Relaxed structures from a DFT study of PF3 adsorbed on Rh(111) precovered with 4.0 CO per nm²

They can include metastable forms and reference structures, such as a clean host or a free molecule. Learned potentials proposed many of the starting structures, and made any amorphous part.

A slab (C4F3O4PRh64), relaxed in rev-vdW-DF2 with the first 32 atoms held:
76
Lattice="10.7803 0 0 -5.3901 9.336 0 0 0 22.5" pbc="T T F"
Rh 0 1.556 6
Rh 2.695 1.556 6
Rh 5.39 1.556 6
Rh 8.085 1.556 6
Rh -1.347 3.89 6
Rh 1.347 3.89 6
Rh 4.043 3.89 6
Rh 6.738 3.89 6
Rh -2.695 6.224 6
Rh 0 6.224 6
Rh 2.695 6.224 6
Rh 5.39 6.224 6
Rh -4.043 8.558 6
Rh -1.348 8.558 6
Rh 1.348 8.558 6
Rh 4.043 8.558 6
Rh 1.347 0.778 8.2
Rh 4.043 0.778 8.2
Rh 6.738 0.778 8.2
Rh 9.433 0.778 8.2
Rh 0 3.112 8.2
Rh 2.695 3.112 8.2
Rh 5.39 3.112 8.2
Rh 8.085 3.112 8.2
Rh -1.347 5.446 8.2
Rh 1.347 5.446 8.2
Rh 4.043 5.446 8.2
Rh 6.738 5.446 8.2
Rh -2.695 7.78 8.2
Rh 0 7.78 8.2
Rh 2.695 7.78 8.2
Rh 5.39 7.78 8.2
Rh 5.39 4.671 10.349
Rh 2.699 0.011 10.359
Rh 5.388 0.003 10.374
Rh 8.082 0.01 10.353
Rh 10.772 0.002 10.373
Rh 1.351 2.339 10.356
Rh 4.036 2.337 10.37
Rh 6.734 2.327 10.367
Rh 9.415 2.331 10.359
Rh -0.001 4.674 10.355
Rh 2.691 4.676 10.376
Rh 8.073 4.668 10.369
Rh -1.336 7.001 10.359
Rh 1.35 7.002 10.377
Rh 4.041 6.999 10.369
Rh 6.721 7.001 10.357
Rh 8.065 1.561 12.507
Rh 1.291 3.897 12.519
Rh -0.002 6.213 12.509
Rh 5.372 6.213 12.506
Rh -0.012 1.586 12.597
Rh 2.656 1.577 12.584
Rh -1.335 3.882 12.599
Rh 4.043 3.912 12.584
Rh 6.722 3.893 12.593
Rh -2.708 6.256 12.589
Rh -1.386 8.525 12.589
Rh -4.026 8.55 12.598
Rh 1.352 8.56 12.598
Rh 4.016 8.56 12.592
Rh 5.381 1.563 12.697
Rh 2.687 6.228 12.695
C -0.005 0.009 13.953
C 3.949 2.443 13.998
C 8.081 4.667 13.954
C 0.027 9.226 13.998
P 2.795 6.191 14.85
O 10.771 0 15.139
O -2.704 4.685 15.14
O 3.852 2.47 15.178
O -0.036 9.133 15.175
F 4.167 5.848 15.532
F 1.881 5.167 15.612
F 2.447 7.479 15.668

A slab (C4F3O4PRh64), relaxed in rev-vdW-DF2 with the first 32 atoms held:
76
Lattice="10.7803 0 0 -5.3901 9.336 0 0 0 22.5" pbc="T T F"
Rh 0 1.556 6
Rh 2.695 1.556 6
Rh 5.39 1.556 6
Rh 8.085 1.556 6
Rh -1.347 3.89 6
Rh 1.347 3.89 6
Rh 4.043 3.89 6
Rh 6.738 3.89 6
Rh -2.695 6.224 6
Rh 0 6.224 6
Rh 2.695 6.224 6
Rh 5.39 6.224 6
Rh -4.043 8.558 6
Rh -1.348 8.558 6
Rh 1.348 8.558 6
Rh 4.043 8.558 6
Rh 1.347 0.778 8.2
Rh 4.043 0.778 8.2
Rh 6.738 0.778 8.2
Rh 9.433 0.778 8.2
Rh 0 3.112 8.2
Rh 2.695 3.112 8.2
Rh 5.39 3.112 8.2
Rh 8.085 3.112 8.2
Rh -1.347 5.446 8.2
Rh 1.347 5.446 8.2
Rh 4.043 5.446 8.2
Rh 6.738 5.446 8.2
Rh -2.695 7.78 8.2
Rh 0 7.78 8.2
Rh 2.695 7.78 8.2
Rh 5.39 7.78 8.2
Rh -1.352 2.343 10.359
Rh 1.35 2.334 10.374
Rh 4.035 2.347 10.358
Rh 6.726 2.338 10.372
Rh -2.697 4.671 10.357
Rh -0.008 4.672 10.357
Rh 2.698 4.672 10.372
Rh 5.385 4.668 10.354
Rh -1.35 7.02 10.382
Rh 1.347 7.002 10.374
Rh 4.033 7.003 10.372
Rh 6.73 7.007 10.368
Rh -2.694 9.33 10.376
Rh 0 9.332 10.367
Rh 2.686 9.335 10.354
Rh 5.391 9.33 10.357
Rh -1.36 3.923 12.514
Rh 4.042 3.914 12.509
Rh -0.016 6.212 12.526
Rh 1.353 8.549 12.517
Rh 4.012 8.601 12.514
Rh -0.031 1.548 12.596
Rh 8.104 1.546 12.599
Rh 2.702 1.557 12.604
Rh 5.365 1.561 12.588
Rh 1.326 3.914 12.592
Rh 6.731 3.895 12.593
Rh -2.685 6.204 12.593
Rh 5.368 6.209 12.593
Rh -4.067 8.562 12.586
Rh 2.685 6.231 12.694
Rh -1.326 8.571 12.692
C 6.705 6.978 13.95
C 1.339 2.345 13.953
C 6.74 2.337 13.954
C -1.203 8.706 14.529
P 2.689 6.228 14.844
O 1.334 2.347 15.14
O 6.723 2.326 15.141
O 6.723 6.994 15.137
F 3.391 5.051 15.607
F 1.315 6.218 15.609
F 3.36 7.433 15.597
O -1.125 8.773 15.676

A slab (C4F3O4PRh64), relaxed in rev-vdW-DF2 with the first 32 atoms held:
76
Lattice="10.7803 0 0 -5.3901 9.336 0 0 0 22.5" pbc="T T F"
Rh 0 1.556 6
Rh 2.695 1.556 6
Rh 5.39 1.556 6
Rh 8.085 1.556 6
Rh -1.347 3.89 6
Rh 1.347 3.89 6
Rh 4.043 3.89 6
Rh 6.738 3.89 6
Rh -2.695 6.224 6
Rh 0 6.224 6
Rh 2.695 6.224 6
Rh 5.39 6.224 6
Rh -4.043 8.558 6
Rh -1.348 8.558 6
Rh 1.348 8.558 6
Rh 4.043 8.558 6
Rh 1.347 0.778 8.2
Rh 4.043 0.778 8.2
Rh 6.738 0.778 8.2
Rh 9.433 0.778 8.2
Rh 0 3.112 8.2
Rh 2.695 3.112 8.2
Rh 5.39 3.112 8.2
Rh 8.085 3.112 8.2
Rh -1.347 5.446 8.2
Rh 1.347 5.446 8.2
Rh 4.043 5.446 8.2
Rh 6.738 5.446 8.2
Rh -2.695 7.78 8.2
Rh 0 7.78 8.2
Rh 2.695 7.78 8.2
Rh 5.39 7.78 8.2
Rh -0.006 0.013 10.347
Rh 4.042 6.995 10.346
Rh 6.734 6.996 10.347
Rh 2.695 0.007 10.366
Rh 5.385 0.025 10.389
Rh 8.073 0.007 10.366
Rh 1.352 2.331 10.356
Rh 4.043 2.33 10.379
Rh 6.731 2.33 10.378
Rh 9.425 2.33 10.357
Rh -0.006 4.678 10.36
Rh 2.696 4.666 10.372
Rh 5.385 4.666 10.36
Rh 8.074 4.666 10.372
Rh -1.347 7.005 10.357
Rh 1.342 7.007 10.358
Rh -0.012 1.6 12.509
Rh -0.012 6.267 12.514
Rh 5.378 6.258 12.51
Rh 2.663 1.553 12.593
Rh 8.095 1.553 12.592
Rh -1.332 3.878 12.597
Rh 1.312 3.883 12.593
Rh 4.043 3.897 12.613
Rh 6.716 3.897 12.601
Rh -2.704 6.235 12.576
Rh 2.682 6.235 12.574
Rh -4.087 8.538 12.566
Rh -1.348 8.54 12.601
Rh 1.331 8.541 12.599
Rh 4.069 8.533 12.572
Rh 5.381 1.589 12.719
C -2.785 9.286 13.945
C 2.773 9.292 13.947
C -2.668 4.702 13.954
C 2.657 4.699 13.957
P 5.373 1.699 14.889
O -2.653 4.744 15.139
O 2.626 4.747 15.141
O -2.825 9.271 15.131
O 2.802 9.278 15.134
F 4.183 2.398 15.626
F 6.554 2.41 15.628
F 5.378 0.345 15.674

A slab (C4F3O4PRh64), relaxed in rev-vdW-DF2 with the first 32 atoms held:
76
Lattice="10.7803 0 0 -5.3901 9.336 0 0 0 22.5" pbc="T T F"
Rh 0 1.556 6
Rh 2.695 1.556 6
Rh 5.39 1.556 6
Rh 8.085 1.556 6
Rh -1.347 3.89 6
Rh 1.347 3.89 6
Rh 4.043 3.89 6
Rh 6.738 3.89 6
Rh -2.695 6.224 6
Rh 0 6.224 6
Rh 2.695 6.224 6
Rh 5.39 6.224 6
Rh -4.043 8.558 6
Rh -1.348 8.558 6
Rh 1.348 8.558 6
Rh 4.043 8.558 6
Rh 1.347 0.778 8.2
Rh 4.043 0.778 8.2
Rh 6.738 0.778 8.2
Rh 9.433 0.778 8.2
Rh 0 3.112 8.2
Rh 2.695 3.112 8.2
Rh 5.39 3.112 8.2
Rh 8.085 3.112 8.2
Rh -1.347 5.446 8.2
Rh 1.347 5.446 8.2
Rh 4.043 5.446 8.2
Rh 6.738 5.446 8.2
Rh -2.695 7.78 8.2
Rh 0 7.78 8.2
Rh 2.695 7.78 8.2
Rh 5.39 7.78 8.2
Rh 2.692 0 10.355
Rh 5.386 0.005 10.369
Rh 1.344 2.333 10.371
Rh 4.04 2.336 10.375
Rh 6.729 2.323 10.375
Rh 9.425 2.333 10.359
Rh 0.001 4.667 10.355
Rh 2.696 4.667 10.359
Rh 5.386 4.673 10.36
Rh 8.077 4.665 10.354
Rh -1.351 7.019 10.357
Rh 1.343 7.01 10.369
Rh 4.037 7.028 10.384
Rh 6.728 7.011 10.367
Rh 2.693 9.331 10.369
Rh 5.388 9.332 10.37
Rh 8.08 1.581 12.525
Rh -1.383 3.92 12.521
Rh 4.05 3.931 12.52
Rh 6.736 3.877 12.512
Rh -1.368 8.584 12.505
Rh 2.696 1.545 12.603
Rh -0.029 1.568 12.589
Rh 1.335 3.897 12.589
Rh -2.675 6.203 12.594
Rh -0.034 6.207 12.589
Rh 2.7 6.204 12.594
Rh 5.369 6.206 12.593
Rh -4.037 8.559 12.589
Rh 1.324 8.576 12.596
Rh 5.379 1.569 12.693
Rh 4.032 8.594 12.691
C 1.31 6.981 13.948
C 1.342 2.334 13.956
C -4.011 6.98 13.95
C 4.036 8.835 14.522
P 5.342 1.54 14.843
O 1.328 2.334 15.144
O 1.32 6.994 15.136
O 6.746 6.986 15.137
F 4.602 0.37 15.582
F 6.705 1.483 15.624
F 4.693 2.751 15.604
O 4.039 8.973 15.664

A slab (C4F3O4PRh64), relaxed in rev-vdW-DF2 with the first 32 atoms held:
76
Lattice="10.7803 0 0 -5.3901 9.336 0 0 0 22.5" pbc="T T F"
Rh 0 1.556 6
Rh 2.695 1.556 6
Rh 5.39 1.556 6
Rh 8.085 1.556 6
Rh -1.347 3.89 6
Rh 1.347 3.89 6
Rh 4.043 3.89 6
Rh 6.738 3.89 6
Rh -2.695 6.224 6
Rh 0 6.224 6
Rh 2.695 6.224 6
Rh 5.39 6.224 6
Rh -4.043 8.558 6
Rh -1.348 8.558 6
Rh 1.348 8.558 6
Rh 4.043 8.558 6
Rh 1.347 0.778 8.2
Rh 4.043 0.778 8.2
Rh 6.738 0.778 8.2
Rh 9.433 0.778 8.2
Rh 0 3.112 8.2
Rh 2.695 3.112 8.2
Rh 5.39 3.112 8.2
Rh 8.085 3.112 8.2
Rh -1.347 5.446 8.2
Rh 1.347 5.446 8.2
Rh 4.043 5.446 8.2
Rh 6.738 5.446 8.2
Rh -2.695 7.78 8.2
Rh 0 7.78 8.2
Rh 2.695 7.78 8.2
Rh 5.39 7.78 8.2
Rh 2.692 0.008 10.373
Rh 5.385 0.011 10.355
Rh 8.076 0.007 10.37
Rh 10.774 0.009 10.357
Rh 1.348 2.331 10.351
Rh 4.044 2.34 10.375
Rh 6.731 2.337 10.37
Rh 9.43 2.332 10.354
Rh -0.001 4.672 10.365
Rh 2.692 4.668 10.374
Rh 5.382 4.669 10.376
Rh 8.081 4.67 10.369
Rh -1.345 6.995 10.363
Rh 1.351 6.997 10.361
Rh 4.043 6.995 10.352
Rh 6.731 6.995 10.358
Rh -0.01 1.599 12.513
Rh -0.007 6.258 12.518
Rh 5.367 6.285 12.52
Rh 8.101 1.547 12.591
Rh 2.659 1.562 12.591
Rh 5.38 1.58 12.571
Rh -1.341 3.874 12.594
Rh 1.334 3.887 12.581
Rh -2.709 6.224 12.583
Rh 2.687 6.21 12.574
Rh -4.071 8.543 12.591
Rh -1.333 8.545 12.591
Rh 4.055 8.543 12.594
Rh 1.314 8.552 12.584
Rh 4.026 3.902 12.717
Rh 6.72 3.894 12.659
C -2.671 4.685 13.999
C -2.7 9.325 13.954
C 2.689 9.32 13.958
C 5.372 3.085 14.079
P 2.538 4.794 14.506
O -2.699 9.329 15.138
O 2.674 9.313 15.143
O 5.428 2.93 15.246
O -2.577 4.74 15.177
F 1.311 5.524 15.233
F 2.444 3.467 15.384
F 3.665 5.493 15.39
